Relaxed structures from a DFT study of the reaction B-O + HF → B-F + H-O of one molecule with one B-O bond in borosilicate glass with four B to 15 Si (modelled as Si30B8O72)

They can include metastable forms, forms that only their symmetry keeps from distorting, and reference structures, such as a clean host or a free molecule. Many lattices were held, and may come from another functional. Learned potentials proposed many of the starting structures, and made any amorphous part.

A cell of the film with the gas or its products, at a minimum along the reaction's path (8 B, 1 F, 1 H, 72 O and 30 Si atoms), relaxed in r2SCAN+rVV10:
112
Lattice="11.5515 0.1572 -0.0974 0.1577 11.8172 0.1142 -0.0971 0.1138 11.9483" pbc="T T T"
O 3.455 4.368 0.225
B 3.486 5.733 0.238
Si 0.16 3.911 0.379
Si 1.064 6.844 0.361
O 7.495 10.217 0.41
B 1.677 10.483 0.378
Si 8.822 11.121 0.426
O 0.358 10.75 0.573
O 6.919 4.702 0.68
O 8.302 0.798 0.854
O 2.536 6.446 0.928
O 5.02 9.699 0.996
O 2.388 9.75 1.288
O 0.194 7.54 1.539
O 9.848 10.44 1.481
B 11.184 10.689 1.613
O 0.246 3.87 1.996
Si 3.806 10.078 1.97
Si 6.796 4.227 2.218
Si 7.67 1.245 2.283
O 3.833 11.684 2.262
O 6.138 0.727 2.366
O 7.616 2.849 2.429
O 5.228 4.123 2.614
O 9.753 6.689 2.881
Si 11.265 7.272 2.941
O 0.231 10.605 2.923
Si 4.737 0.581 3.144
O 7.497 5.341 3.133
O 2.599 4.075 3.211
Si 1.022 4.37 3.329
O 8.578 0.57 3.415
O 4.004 9.304 3.384
O 4.127 1.979 3.63
Si 4.084 3.589 3.628
O 0.721 5.947 3.569
Si 8.845 5.788 3.868
O 11.264 8.5 3.973
Si 11.303 10.102 4.228
O 9.731 4.495 4.296
F 11.188 1.251 4.408
O 5.105 11.412 4.526
H 0.141 1.893 4.596
O 0.405 3.586 4.645
O 9.865 10.648 4.707
B 9.093 11.783 4.691
Si 4.479 9.935 4.812
O 4.377 4.117 5.111
B 10.743 4.13 5.13
O 8.427 6.591 5.201
O 0.86 10.244 5.44
O 5.636 9.042 5.491
O 8.435 0.461 5.75
O 3.187 10.058 5.772
B 2.031 10.799 5.816
O 1.896 0.274 6.167
O 6.321 5.363 6.29
O 10.612 4.108 6.477
Si 5.188 4.255 6.494
Si 7.621 6.265 6.571
O 5.892 2.859 6.909
Si 6.414 9.045 6.917
O 7.569 10.157 6.987
O 4.339 0.729 7.096
O 7.16 7.656 7.196
Si 8.2 11.604 7.277
Si 2.754 0.961 7.35
O 2.458 2.554 7.418
O 4.107 4.64 7.633
O 8.607 5.485 7.581
O 1.504 4.983 7.674
Si 10.14 5.022 7.735
Si 5.573 1.534 7.773
O 11.077 6.357 7.844
O 6.906 0.67 7.885
O 5.265 9.256 8.033
Si 2.7 3.999 8.111
B 0.886 6.135 8.069
O 9.457 11.57 8.29
O 1.607 7.177 8.562
O 2.33 0.264 8.744
O 10.308 4.18 9.097
O 1.109 9.764 9.111
O 5.093 1.902 9.268
O 5.368 7.022 9.425
Si 4.919 8.589 9.456
Si 9.813 0.361 9.583
O 11.424 0.385 9.584
Si 1.781 8.377 9.619
O 2.689 3.894 9.717
Si 1.421 11.246 9.722
O 9.316 1.875 9.806
O 3.35 8.695 9.776
Si 9.478 3.406 10.25
O 5.581 4.857 10.313
O 8.009 4.035 10.383
B 5.091 6.12 10.398
O 5.804 9.361 10.547
Si 5.04 1.569 10.848
O 9.349 11.295 10.894
O 1.111 7.95 11.041
Si 2.715 3.336 11.227
Si 6.643 4.05 11.218
O 2.146 11.029 11.165
O 5.506 11.859 11.31
O 3.564 1.978 11.371
O 6.124 2.552 11.545
O 4.301 6.543 11.451
O 1.207 3.056 11.715
O 10.216 3.602 11.683
O 0.26 5.566 11.826
Si 5.894 10.362 11.791

A cell of the film with the gas or its products, at a minimum along the reaction's path (8 B, 1 F, 1 H, 72 O and 30 Si atoms), relaxed in r2SCAN+rVV10:
112
Lattice="11.5515 0.1572 -0.0974 0.1577 11.8172 0.1142 -0.0971 0.1138 11.9483" pbc="T T T"
O 3.44 4.41 0.199
B 3.487 5.773 0.22
Si 1.049 6.864 0.326
Si 0.162 3.922 0.378
O 7.47 10.227 0.408
B 1.652 10.557 0.379
Si 8.805 11.117 0.403
O 0.338 10.839 0.583
O 6.936 4.703 0.658
O 8.323 0.795 0.847
O 2.531 6.499 0.885
O 4.992 9.687 0.976
O 2.364 9.841 1.3
O 0.173 7.578 1.49
O 9.836 10.425 1.45
B 11.154 10.741 1.609
O 0.262 3.891 1.992
Si 3.803 10.117 1.962
Si 6.83 4.237 2.199
O 3.906 11.719 2.243
Si 7.742 1.258 2.293
O 6.231 0.695 2.443
O 7.645 2.857 2.397
O 5.264 4.141 2.6
O 9.807 6.643 2.884
Si 11.295 7.279 2.899
O 0.171 10.686 2.935
O 7.544 5.339 3.115
Si 4.795 0.594 3.157
O 2.638 4.085 3.15
Si 1.064 4.403 3.313
O 8.725 0.642 3.405
O 3.966 9.348 3.385
O 0.816 6.004 3.483
O 4.183 1.996 3.615
Si 4.109 3.606 3.6
Si 8.903 5.73 3.866
O 11.266 8.517 3.926
Si 11.263 10.106 4.209
O 9.754 4.419 4.291
O 5.099 11.427 4.549
O 0.49 3.704 4.664
O 9.834 10.635 4.732
B 9.091 11.794 4.691
Si 4.461 9.956 4.815
O 4.375 4.127 5.092
B 10.805 4.096 5.121
F 10.995 1.336 5.229
O 8.484 6.543 5.199
O 0.835 10.262 5.412
O 5.602 9.038 5.48
H 0.316 0.962 5.648
O 8.309 0.42 5.706
O 3.168 10.111 5.783
B 2 10.809 5.798
O 1.806 0.314 6.138
O 6.379 5.277 6.255
O 10.637 4.086 6.474
Si 5.207 4.214 6.464
Si 7.65 6.214 6.551
O 5.872 2.792 6.863
Si 6.401 8.999 6.896
O 7.589 10.078 6.983
O 4.27 0.712 7.056
O 7.114 7.592 7.146
Si 2.704 0.991 7.334
Si 8.148 11.559 7.25
O 2.425 2.578 7.393
O 4.144 4.608 7.62
O 1.546 5.026 7.63
O 8.632 5.471 7.592
Si 5.525 1.486 7.74
Si 10.168 5.001 7.721
O 11.09 6.349 7.832
O 6.82 0.573 7.866
B 0.899 6.159 8.03
O 5.258 9.242 8.012
Si 2.711 4.021 8.085
O 9.416 11.598 8.25
O 1.607 7.218 8.509
O 2.271 0.286 8.712
O 10.342 4.166 9.092
O 1.094 9.784 9.086
O 5.048 1.869 9.233
O 5.361 7.033 9.415
Si 4.908 8.598 9.444
Si 9.764 0.372 9.556
O 11.376 0.391 9.558
Si 1.769 8.397 9.588
O 2.684 3.912 9.691
Si 1.377 11.264 9.706
O 9.278 1.885 9.803
O 3.338 8.715 9.763
Si 9.487 3.417 10.242
O 5.584 4.87 10.302
O 8.027 4.075 10.36
B 5.102 6.136 10.397
O 5.79 9.385 10.526
Si 5.034 1.581 10.823
O 9.307 11.289 10.859
O 1.084 7.961 10.997
O 2.109 11.067 11.147
Si 2.712 3.368 11.209
Si 6.66 4.063 11.191
O 5.482 11.873 11.319
O 3.572 2.017 11.363
O 6.149 2.553 11.482
O 4.334 6.57 11.46
O 1.208 3.073 11.697
O 10.22 3.601 11.68
O 0.255 5.576 11.812
Si 5.871 10.37 11.782

A cell of the film after the reaction (8 B, 1 F, 1 H, 72 O and 30 Si atoms), relaxed in r2SCAN+rVV10:
112
Lattice="11.5515 0.1572 -0.0974 0.1577 11.8172 0.1142 -0.0971 0.1138 11.9483" pbc="T T T"
O 3.462 4.389 0.164
B 3.516 5.751 0.221
O 7.479 10.197 0.278
B 1.674 10.477 0.336
Si 8.812 11.091 0.323
Si 1.051 6.823 0.387
Si 0.161 3.899 0.455
O 0.346 10.715 0.518
O 7.01 4.719 0.673
O 8.309 0.756 0.791
O 2.556 6.47 0.886
O 5.014 9.706 0.918
O 2.392 9.806 1.284
O 9.821 10.374 1.373
B 11.147 10.644 1.541
O 0.219 7.489 1.611
Si 3.835 10.114 1.921
O 0.303 3.883 2.069
Si 7.743 1.232 2.238
Si 6.932 4.216 2.203
O 3.901 11.718 2.216
O 6.202 0.763 2.392
O 7.762 2.836 2.365
O 5.375 4.068 2.592
O 0.154 10.59 2.872
O 2.775 4.162 2.98
O 9.895 6.524 3.044
Si 11.364 7.198 3.032
Si 4.781 0.613 3.128
O 7.588 5.323 3.153
O 8.679 0.531 3.343
Si 1.211 4.37 3.334
O 4.049 9.332 3.328
O 4.151 2.003 3.619
Si 4.175 3.618 3.56
O 0.882 5.929 3.641
Si 8.928 5.637 3.979
O 11.32 8.476 4.01
Si 11.297 10.082 4.196
O 9.656 4.243 4.365
O 5.11 11.442 4.511
B 9.056 11.727 4.647
O 0.86 3.559 4.696
O 9.869 10.622 4.727
H 1.114 2.635 4.816
Si 4.498 9.956 4.764
O 4.373 4.177 5.051
F 10.366 2.192 5.168
O 8.506 6.43 5.317
B 10.158 3.505 5.388
O 5.66 9.077 5.449
O 0.858 10.354 5.361
O 8.267 0.368 5.652
O 3.18 10.059 5.695
B 2.058 10.844 5.726
O 1.971 0.333 6.049
O 6.246 5.439 6.328
Si 5.118 4.317 6.471
Si 7.591 6.259 6.645
O 10.295 3.941 6.662
O 5.832 2.93 6.892
Si 6.355 9.052 6.915
O 4.381 0.739 7.108
O 7.433 10.214 7.139
O 7.186 7.71 7.157
Si 2.785 0.939 7.312
Si 8.143 11.643 7.263
O 2.447 2.518 7.421
O 3.998 4.674 7.581
O 1.379 4.904 7.657
Si 5.576 1.61 7.777
Si 10.014 5.016 7.831
O 8.475 5.502 7.764
O 10.98 6.329 7.754
O 6.952 0.817 7.882
B 0.78 6.071 8.034
O 5.117 9.147 7.95
Si 2.626 3.984 8.091
O 9.465 11.643 8.192
O 2.34 0.145 8.642
O 1.507 7.084 8.581
O 1.077 9.688 9.081
O 5.093 1.972 9.272
O 10.314 4.311 9.253
O 5.376 7 9.422
Si 4.845 8.54 9.414
O 11.449 0.341 9.5
Si 9.841 0.375 9.506
Si 1.707 8.294 9.619
O 2.631 3.885 9.696
Si 1.424 11.174 9.657
O 9.434 1.901 9.787
O 3.284 8.571 9.781
Si 9.512 3.408 10.326
O 5.616 4.853 10.322
O 8.006 3.939 10.405
B 5.135 6.117 10.42
O 5.725 9.406 10.435
Si 5.016 1.602 10.844
O 9.344 11.298 10.794
O 1.031 7.928 11.057
O 2.142 10.99 11.109
Si 2.684 3.346 11.213
Si 6.655 4.037 11.241
O 3.525 1.98 11.344
O 5.49 11.885 11.264
O 4.388 6.553 11.499
O 6.075 2.567 11.601
Si 5.866 10.373 11.697
O 1.196 3.056 11.751
O 10.205 3.575 11.788
O 0.242 5.546 11.877

A cell of the film with the gas or its products, at a minimum along the reaction's path (8 B, 1 F, 1 H, 72 O and 30 Si atoms), relaxed in r2SCAN+rVV10:
112
Lattice="11.5515 0.1572 -0.0974 0.1577 11.8172 0.1142 -0.0971 0.1138 11.9483" pbc="T T T"
O 3.414 4.351 0.186
B 3.48 5.705 0.2
Si 1.068 6.806 0.345
Si 0.159 3.854 0.372
O 7.473 10.174 0.376
B 1.659 10.506 0.36
Si 8.804 11.069 0.384
O 0.332 10.747 0.546
O 6.901 4.686 0.649
O 8.31 0.744 0.83
O 2.557 6.44 0.944
O 4.99 9.67 0.944
O 2.377 9.816 1.293
O 9.829 10.373 1.434
O 0.185 7.509 1.506
B 11.155 10.659 1.579
Si 3.818 10.108 1.945
O 0.219 3.806 1.985
Si 6.803 4.187 2.183
O 3.925 11.706 2.238
Si 7.744 1.231 2.273
O 7.678 2.834 2.354
O 6.236 0.688 2.467
O 5.245 4.008 2.569
H 3.296 6.609 2.601
O 9.774 6.596 2.869
Si 11.274 7.203 2.907
O 0.186 10.595 2.899
O 2.587 3.95 3.145
O 7.492 5.296 3.113
Si 4.799 0.561 3.184
Si 1.023 4.295 3.313
F 3.915 6.454 3.296
O 8.745 0.614 3.379
O 3.981 9.321 3.351
O 0.779 5.903 3.482
Si 4.086 3.555 3.606
O 4.18 1.942 3.69
Si 8.85 5.702 3.854
O 11.258 8.444 3.929
Si 11.295 10.039 4.191
O 9.705 4.396 4.289
O 5.118 11.362 4.548
O 0.414 3.59 4.649
O 9.876 10.617 4.705
B 9.112 11.757 4.658
Si 4.473 9.888 4.795
O 4.351 4.122 5.079
B 10.749 4.056 5.113
O 8.443 6.524 5.182
O 0.86 10.2 5.386
O 5.627 8.973 5.452
O 8.397 0.425 5.691
O 3.182 10.012 5.761
B 2.029 10.752 5.784
O 1.866 0.23 6.126
O 6.309 5.33 6.274
O 10.59 4.029 6.465
Si 5.164 4.232 6.457
Si 7.622 6.213 6.547
O 5.86 2.824 6.857
Si 6.415 8.991 6.87
O 7.563 10.113 6.934
O 4.301 0.697 7.065
O 7.175 7.615 7.163
Si 8.168 11.569 7.228
Si 2.717 0.932 7.308
O 2.425 2.522 7.383
O 4.091 4.599 7.612
O 1.49 4.959 7.642
O 8.592 5.426 7.567
Si 5.541 1.504 7.726
Si 10.129 4.965 7.703
O 6.867 0.627 7.825
O 11.053 6.313 7.798
B 0.861 6.105 8.028
O 5.268 9.219 7.985
Si 2.677 3.965 8.076
O 9.427 11.563 8.24
O 1.57 7.156 8.524
O 2.29 0.23 8.7
O 10.312 4.144 9.08
O 1.074 9.731 9.11
O 5.084 1.872 9.229
O 5.354 6.992 9.383
Si 4.908 8.561 9.406
Si 9.778 0.337 9.545
O 11.389 0.36 9.548
Si 1.767 8.344 9.586
O 2.658 3.853 9.684
O 3.337 8.674 9.715
Si 1.387 11.223 9.694
O 9.281 1.848 9.79
Si 9.469 3.381 10.228
O 5.567 4.829 10.284
O 8.008 4.03 10.36
B 5.074 6.09 10.351
O 5.785 9.335 10.502
Si 5.042 1.547 10.809
O 9.318 11.252 10.846
O 1.138 7.897 11.022
O 2.12 11.034 11.137
Si 2.697 3.298 11.193
Si 6.639 4.032 11.188
O 3.57 1.958 11.342
O 5.507 11.836 11.278
O 4.269 6.518 11.397
O 6.133 2.526 11.502
O 1.2 2.996 11.7
O 10.211 3.571 11.659
Si 5.876 10.332 11.748
O 0.302 5.511 11.824

A cell of the film with the gas or its products, at a minimum along the reaction's path (8 B, 1 F, 1 H, 72 O and 30 Si atoms), relaxed in r2SCAN+rVV10:
112
Lattice="11.5515 0.1572 -0.0974 0.1577 11.8172 0.1142 -0.0971 0.1138 11.9483" pbc="T T T"
O 3.423 4.374 0.206
B 3.471 5.74 0.232
Si 1.009 6.807 0.304
Si 0.142 3.859 0.359
O 7.442 10.158 0.372
B 1.623 10.468 0.365
Si 8.776 11.05 0.387
O 0.302 10.725 0.556
O 6.931 4.669 0.665
O 8.279 0.723 0.832
O 2.491 6.463 0.864
O 4.956 9.654 0.906
O 2.338 9.769 1.302
O 9.797 10.357 1.441
O 0.133 7.513 1.475
B 11.12 10.655 1.588
Si 3.79 10.068 1.916
O 0.23 3.822 1.973
Si 6.808 4.17 2.196
Si 7.699 1.212 2.267
O 3.866 11.653 2.255
O 6.169 0.703 2.424
O 7.679 2.811 2.371
O 5.253 3.955 2.569
O 9.748 6.608 2.864
F 4.651 6.664 2.886
Si 11.25 7.214 2.883
O 0.143 10.619 2.91
O 2.602 4.018 3.142
O 7.488 5.269 3.14
H 4.417 7.567 3.054
Si 4.749 0.553 3.162
Si 1.028 4.328 3.298
O 4.033 9.239 3.317
O 8.655 0.556 3.388
O 0.754 5.926 3.477
Si 4.076 3.54 3.593
O 4.101 1.92 3.67
Si 8.849 5.702 3.858
O 11.246 8.454 3.911
Si 11.254 10.042 4.193
O 9.723 4.407 4.288
O 5.1 11.346 4.519
O 0.435 3.609 4.637
O 9.824 10.585 4.712
B 9.047 11.716 4.669
Si 4.464 9.879 4.781
O 4.361 4.103 5.065
B 10.77 4.064 5.107
O 8.444 6.524 5.189
O 5.601 8.957 5.447
O 0.805 10.228 5.398
O 8.342 0.384 5.707
O 3.135 9.994 5.682
B 1.993 10.754 5.774
O 1.864 0.214 6.152
O 6.33 5.285 6.262
Si 5.172 4.203 6.447
O 10.605 4.02 6.46
Si 7.623 6.191 6.547
O 5.846 2.785 6.848
Si 6.372 8.956 6.882
O 7.508 10.088 6.972
O 4.297 0.657 7.089
O 7.137 7.582 7.162
Si 2.715 0.92 7.333
Si 8.136 11.537 7.254
O 2.445 2.513 7.395
O 4.104 4.59 7.599
O 1.503 4.947 7.64
O 8.602 5.415 7.567
Si 5.529 1.484 7.744
Si 10.136 4.944 7.704
O 11.059 6.292 7.807
O 6.855 0.609 7.868
B 0.868 6.092 8.022
O 5.193 9.162 7.967
Si 2.694 3.962 8.083
O 9.409 11.526 8.246
O 1.575 7.155 8.494
O 2.279 0.24 8.731
O 10.31 4.111 9.075
O 1.081 9.733 9.066
O 5.063 1.878 9.238
O 5.342 6.982 9.416
Si 4.87 8.539 9.416
Si 9.758 0.312 9.549
O 11.369 0.334 9.558
Si 1.735 8.337 9.571
O 2.684 3.869 9.69
Si 1.373 11.21 9.697
O 9.26 1.825 9.782
O 3.306 8.644 9.758
Si 9.463 3.356 10.226
O 5.568 4.829 10.315
O 8.008 4.019 10.357
B 5.083 6.094 10.408
O 5.766 9.363 10.46
Si 5.031 1.559 10.82
O 9.295 11.232 10.851
O 1.035 7.908 10.976
O 2.091 10.99 11.145
Si 2.706 3.331 11.209
Si 6.648 4.027 11.202
O 5.483 11.844 11.286
O 3.567 1.98 11.365
O 6.14 2.518 11.507
O 4.32 6.534 11.471
O 1.2 3.024 11.687
O 10.206 3.527 11.66
Si 5.853 10.333 11.725
O 0.22 5.516 11.795

A cell of the film after the reaction (8 B, 1 F, 1 H, 72 O and 30 Si atoms), relaxed in r2SCAN+rVV10:
112
Lattice="11.5515 0.1572 -0.0974 0.1577 11.8172 0.1142 -0.0971 0.1138 11.9483" pbc="T T T"
Si 0.951 6.836 0.284
Si 0.197 3.851 0.376
O 3.464 4.338 0.358
B 3.803 5.693 0.44
O 7.468 10.122 0.385
B 1.652 10.457 0.386
Si 8.781 11.043 0.41
O 0.325 10.691 0.565
O 6.914 4.654 0.691
O 8.252 0.704 0.858
O 2.425 6.511 1.01
O 4.983 9.675 0.965
O 11.606 7.682 1.347
O 2.37 9.754 1.323
F 4.622 6.064 1.487
O 9.815 10.367 1.464
B 11.139 10.662 1.601
H 2.688 7.011 1.798
O 0.266 3.86 1.991
Si 3.811 10.086 1.972
Si 6.826 4.143 2.217
Si 7.708 1.225 2.294
O 3.879 11.679 2.276
O 7.765 2.826 2.367
O 6.16 0.793 2.485
O 5.313 3.829 2.669
O 9.733 6.597 2.886
Si 11.213 7.236 2.878
O 0.167 10.653 2.919
Si 4.742 0.569 3.211
O 2.637 4.078 3.194
O 7.47 5.269 3.164
Si 1.057 4.376 3.315
O 8.666 0.552 3.402
O 0.781 5.987 3.439
O 3.987 9.276 3.373
Si 4.084 3.511 3.66
O 4.028 1.896 3.76
Si 8.834 5.69 3.884
O 11.223 8.486 3.885
Si 11.289 10.071 4.202
O 9.721 4.401 4.303
O 5.135 11.342 4.541
O 0.454 3.684 4.659
B 9.088 11.755 4.698
Si 4.486 9.877 4.814
O 9.886 10.639 4.759
O 4.369 4.119 5.115
B 10.776 4.094 5.124
O 8.443 6.512 5.215
O 0.883 10.185 5.379
O 5.639 8.962 5.47
O 8.399 0.447 5.733
O 3.198 10.023 5.777
B 2.035 10.752 5.811
O 1.847 0.215 6.188
O 6.325 5.311 6.323
O 10.617 4.045 6.475
Si 5.179 4.212 6.501
Si 7.632 6.203 6.587
O 5.865 2.795 6.884
Si 6.438 8.994 6.887
O 7.6 10.105 6.928
O 4.29 0.68 7.08
O 7.184 7.611 7.189
Si 8.176 11.566 7.261
Si 2.712 0.926 7.361
O 2.435 2.518 7.458
O 8.614 5.421 7.599
O 4.108 4.585 7.652
O 1.508 4.941 7.742
Si 10.151 4.957 7.73
Si 5.531 1.476 7.753
O 11.07 6.307 7.833
O 6.852 0.59 7.861
O 5.3 9.26 7.999
B 0.878 6.103 8.065
Si 2.708 3.955 8.165
O 9.43 11.569 8.278
O 1.58 7.189 8.49
O 2.294 0.232 8.757
O 10.334 4.116 9.094
O 1.041 9.755 9.111
O 5.059 1.846 9.248
O 5.302 6.992 9.318
Si 4.893 8.563 9.393
Si 9.771 0.344 9.588
O 11.384 0.376 9.607
Si 1.764 8.372 9.557
O 3.321 8.745 9.674
Si 1.376 11.228 9.732
O 9.257 1.85 9.831
O 2.744 3.867 9.769
Si 9.481 3.384 10.256
O 5.582 4.869 10.317
B 4.959 6.086 10.281
O 8.044 4.083 10.394
O 5.757 9.303 10.525
Si 5.068 1.548 10.836
O 9.312 11.247 10.88
O 1.102 7.919 10.985
Si 6.656 4.062 11.2
O 4.001 6.454 11.174
O 2.115 10.995 11.171
Si 2.778 3.346 11.297
O 5.535 11.831 11.3
O 3.621 1.973 11.416
O 6.187 2.531 11.468
O 1.259 3.012 11.74
O 10.252 3.549 11.678
O 0.303 5.505 11.78
Si 5.87 10.314 11.756

A cell of the film with the gas or its products, at a minimum along the reaction's path (8 B, 1 F, 1 H, 72 O and 30 Si atoms), relaxed in r2SCAN+rVV10:
112
Lattice="11.3768 0.2237 0.1267 0.2234 11.6565 -0.1698 0.1243 -0.1699 11.7415" pbc="T T T"
O 10.701 2.852 0.175
O 10.196 5.407 0.505
Si 6.54 5.746 0.482
Si 9.349 6.776 0.459
O 5.604 2.465 0.66
Si 11.33 4.27 0.663
O 3.507 4.118 0.872
O 10.675 10.919 0.854
O 7.859 6.489 1.019
Si 6.416 1.162 1.204
O 10.024 7.882 1.419
F 2.4 8.883 1.35
Si 4.874 3.626 1.553
O 7.885 1.607 1.697
O 5.88 4.881 1.684
O 0.442 3.849 2.074
H 2.73 9.186 2.181
Si 10.935 11.129 2.428
O 5.593 0.551 2.474
O 1.049 11.477 2.508
O 2.931 0.836 2.575
B 2.362 11.453 2.8
Si 9.843 8.42 2.929
O 4.52 2.914 2.964
Si 8.678 1.795 3.095
O 9.574 3.138 3.067
Si 4.367 1.306 3.194
O 8.304 8.9 3.178
O 10.798 9.695 3.157
O 9.636 0.498 3.258
Si 11.046 3.617 3.545
O 2.978 10.404 3.496
O 10.197 7.242 3.967
O 0.386 2.18 4.211
O 6.854 6.958 4.23
O 7.623 2.004 4.324
Si 7.4 8.476 4.444
O 6.873 4.3 4.455
O 10.969 4.839 4.58
O 6.184 9.509 4.674
O 4.363 1.065 4.79
B 2.743 10.027 4.813
B 7.088 3.066 5.013
Si 10.197 6.138 5.138
Si 7.142 5.711 5.229
O 1.476 9.798 5.228
B 3.363 1.644 5.521
O 8.719 5.677 5.607
O 2.175 0.977 5.654
Si 0.632 1.52 5.662
O 3.764 9.835 5.679
O 8.328 8.434 5.783
O 3.491 2.918 5.994
Si 5.319 9.732 6.035
O 11.121 0.421 6.081
O 6.752 2.923 6.334
Si 0.434 10.376 6.308
O 10.992 6.703 6.422
O 10.598 9.563 6.482
O 6.24 5.929 6.56
O 0.378 2.629 6.803
O 5.807 11.068 6.812
Si 9.1 9.229 6.95
O 5.584 8.464 7.018
O 3.689 6.703 7.079
O 8.39 10.653 7.154
O 9.149 2.844 7.344
B 3.873 3.206 7.268
B 3.025 5.569 7.443
Si 5.28 6.921 7.412
O 1.688 5.525 7.603
Si 7.572 2.652 7.689
O 3.782 4.464 7.732
O 1.057 10.504 7.788
Si 7.078 11.306 7.798
Si 11.527 6.175 7.855
Si 10.587 3.263 7.968
O 4.327 2.19 8.068
O 7.2 1.188 8.229
O 10.667 4.852 8.261
O 9.056 8.367 8.32
O 2.336 0.745 8.939
O 7.154 3.699 8.855
O 5.484 6.671 9
O 11.347 7.333 8.975
Si 1.938 10.943 9.059
O 6.763 10.591 9.209
O 10.81 2.446 9.336
O 3.152 9.921 9.296
Si 3.635 1.589 9.4
Si 10.054 8.122 9.578
O 4.699 0.662 10.159
B 7.573 3.702 10.157
B 3.884 9.233 10.219
O 3.132 2.773 10.343
O 10.416 9.542 10.253
O 3.599 5.362 10.4
Si 4.598 6.631 10.367
O 3.629 7.916 10.379
O 1.034 10.978 10.401
Si 5.84 11.071 10.438
O 8.513 2.812 10.602
Si 9.959 2.107 10.672
O 9.367 7.172 10.69
O 9.748 0.509 10.762
O 4.912 9.83 10.904
O 7.032 4.606 10.995
Si 10.893 10.892 10.998
Si 2.925 4.123 11.175
O 1.343 4.343 11.39
O 5.584 6.632 11.648
O 6.825 11.532 11.629

A cell of the film with the gas or its products, at a minimum along the reaction's path (8 B, 1 F, 1 H, 72 O and 30 Si atoms), relaxed in r2SCAN+rVV10:
112
Lattice="11.3768 0.2237 0.1267 0.2234 11.6565 -0.1698 0.1243 -0.1699 11.7415" pbc="T T T"
O 6.71 11.647 -0.067
O 5.449 6.747 -0.031
H 1.893 10.64 -0.006
O 10.684 2.815 0.207
O 10.219 5.384 0.518
Si 6.534 5.688 0.528
Si 9.343 6.736 0.477
F 2.557 10.261 0.57
O 5.586 2.407 0.698
Si 11.331 4.227 0.695
O 3.51 4.091 0.935
O 10.681 10.905 0.905
O 7.864 6.424 1.048
Si 6.401 1.107 1.248
O 10.003 7.858 1.433
Si 4.873 3.57 1.605
O 7.871 1.564 1.735
O 5.894 4.815 1.732
O 0.429 3.806 2.109
O 5.583 0.495 2.517
Si 10.926 11.097 2.497
O 2.911 0.794 2.605
O 1.033 11.424 2.601
B 2.37 11.38 2.838
O 4.519 2.855 3.01
Si 9.81 8.377 2.95
Si 8.659 1.758 3.136
O 9.566 3.094 3.105
Si 4.346 1.244 3.231
O 8.27 8.852 3.2
O 10.765 9.648 3.19
O 9.611 0.458 3.312
Si 11.038 3.574 3.585
O 3.002 10.412 3.591
O 10.169 7.185 3.971
O 0.382 2.143 4.258
O 6.816 6.934 4.28
O 7.598 1.983 4.356
O 6.833 4.278 4.477
Si 7.383 8.445 4.484
O 10.957 4.801 4.616
O 6.192 9.497 4.746
O 4.356 1.021 4.832
B 2.751 9.997 4.868
B 7.058 3.047 5.037
Si 10.172 6.098 5.158
Si 7.115 5.679 5.264
O 1.481 9.763 5.295
B 3.37 1.615 5.565
O 8.697 5.63 5.623
O 2.179 0.961 5.731
Si 0.637 1.493 5.712
O 8.347 8.383 5.8
O 3.758 9.779 5.758
O 3.512 2.895 6.025
Si 5.314 9.699 6.102
O 11.127 0.396 6.15
O 6.736 2.915 6.362
O 10.957 6.676 6.443
Si 0.439 10.345 6.361
O 10.606 9.527 6.533
O 6.239 5.891 6.614
O 0.379 2.615 6.842
O 5.789 11.035 6.892
Si 9.097 9.203 6.962
O 3.695 6.667 7.127
O 5.599 8.428 7.081
O 8.386 10.635 7.102
B 3.856 3.172 7.311
O 9.147 2.848 7.354
B 3.012 5.543 7.483
Si 5.283 6.887 7.468
O 1.671 5.527 7.618
Si 7.574 2.643 7.703
O 3.741 4.423 7.789
Si 7.107 11.289 7.808
Si 11.509 6.163 7.874
O 1.034 10.47 7.864
Si 10.581 3.252 7.994
O 4.303 2.147 8.108
O 7.227 1.172 8.23
O 10.662 4.838 8.3
O 9.027 8.37 8.352
O 7.152 3.674 8.882
O 2.328 0.701 9.032
O 11.322 7.325 8.99
O 5.475 6.637 9.057
Si 1.944 10.89 9.11
O 6.894 10.586 9.242
O 10.788 2.429 9.363
O 3.146 9.872 9.378
Si 3.656 1.528 9.451
Si 10.024 8.097 9.602
O 4.73 0.57 10.155
B 7.556 3.664 10.187
B 3.915 9.168 10.266
O 10.396 9.508 10.303
O 3.189 2.699 10.428
O 3.599 5.305 10.446
Si 4.592 6.581 10.425
Si 5.908 11.005 10.442
O 3.611 7.861 10.465
O 1.043 10.902 10.49
O 8.492 2.77 10.638
Si 9.944 2.084 10.698
O 9.347 7.136 10.709
O 9.755 0.48 10.777
O 5.036 9.706 10.83
O 7.004 4.558 11.027
Si 10.855 10.855 11.05
Si 2.942 4.062 11.229
O 1.353 4.266 11.421
